Relaxed structures: In0.25Al0.1875Ga0.5625As/Al0.5Ga0.5As0.75P0.25 on GaAs(001)

Each layer is strained to the substrate's lattice, and an alloy is one quasirandom cell.

A superlattice of the two layers (Al17As43Ga24In7P5), relaxed in r2SCAN:
96
Lattice="7.9917 0 0 0 7.9917 0 0 0 34.2839" pbc="T T T"
Ga 4.036 4.014 0.747
Ga 7.962 4.017 0.718
In 4.028 7.985 0.788
In 7.965 7.978 0.786
As 1.984 4.084 2.103
As 6.021 3.999 2.221
As 1.999 7.893 2.352
As 5.998 0.009 2.458
In 1.971 2.064 3.73
Al 6.02 2.06 3.746
Ga 1.977 5.92 3.726
Al 6.014 5.94 3.735
As 3.993 5.877 5.102
As 4.089 2.108 5.19
As 0.001 5.968 5.197
As 7.901 2.003 5.289
In 4.006 7.966 6.643
Ga 4.004 4.014 6.652
Ga 7.982 4.007 6.657
Ga 7.983 7.963 6.668
As 1.997 3.997 8.048
As 5.992 4.003 8.063
As 1.912 7.99 8.176
As 6.083 7.98 8.195
Ga 1.979 2.048 9.527
Al 6.009 2.045 9.524
Ga 1.979 5.945 9.524
Ga 6.007 5.94 9.519
As 3.997 2.092 10.915
As 4.004 5.907 10.897
As 7.977 5.887 10.932
As 7.987 2.113 10.953
Ga 4.004 4.013 12.425
In 4.017 7.984 12.433
In 7.962 7.982 12.438
Ga 7.98 4.015 12.466
As 2.006 4.081 13.845
As 5.982 3.998 13.908
As 1.996 7.894 14.004
As 5.987 0.011 14.1
In 1.997 2.03 15.431
Al 5.989 2.046 15.415
Ga 2.002 5.953 15.421
Al 5.99 5.955 15.4
As 4.006 5.978 16.838
As 7.98 5.974 16.833
As 4.098 2.007 16.933
As 7.883 2.01 16.932
Ga 4.008 4.016 18.291
Al 7.981 4.016 18.286
Al 4.05 7.968 18.289
Al 7.936 7.966 18.282
As 1.997 7.99 19.646
As 1.998 3.994 19.681
As 5.995 4.016 19.692
P 5.993 7.969 19.662
Ga 5.989 1.95 21.02
Ga 5.993 6.041 21.048
Al 2.002 1.987 21.078
Ga 1.999 5.999 21.079
As 4.018 1.989 22.471
As 7.971 1.987 22.452
As 4.013 6.004 22.468
As 7.976 6.007 22.465
Al 7.945 0.004 23.871
Ga 4.051 4.005 23.875
Ga 7.939 3.997 23.853
Ga 4.046 7.984 23.884
As 1.989 4.004 25.236
P 6.005 4.005 25.235
As 1.991 7.986 25.226
P 6.003 7.985 25.23
Al 5.998 1.995 26.532
Al 1.996 1.988 26.612
Al 1.953 6.008 26.645
Ga 6.034 5.998 26.567
As 4.02 1.976 27.968
As 7.969 1.978 27.976
As 4.017 6.017 27.972
P 7.967 6.017 27.975
Ga 4.006 3.997 29.332
Al 7.983 4.04 29.291
Al 4.051 0.001 29.418
Al 7.941 7.951 29.382
As 1.987 3.997 30.703
As 6.005 3.995 30.707
P 6.003 0.002 30.776
As 1.993 7.985 30.769
Al 1.995 2.024 32.147
Ga 6.003 1.989 32.117
Ga 5.99 6.005 32.088
Ga 2.004 5.961 32.153
As 4.007 2.081 33.537
As 7.987 2.073 33.54
As 4.027 5.921 33.522
As 7.964 5.925 33.505
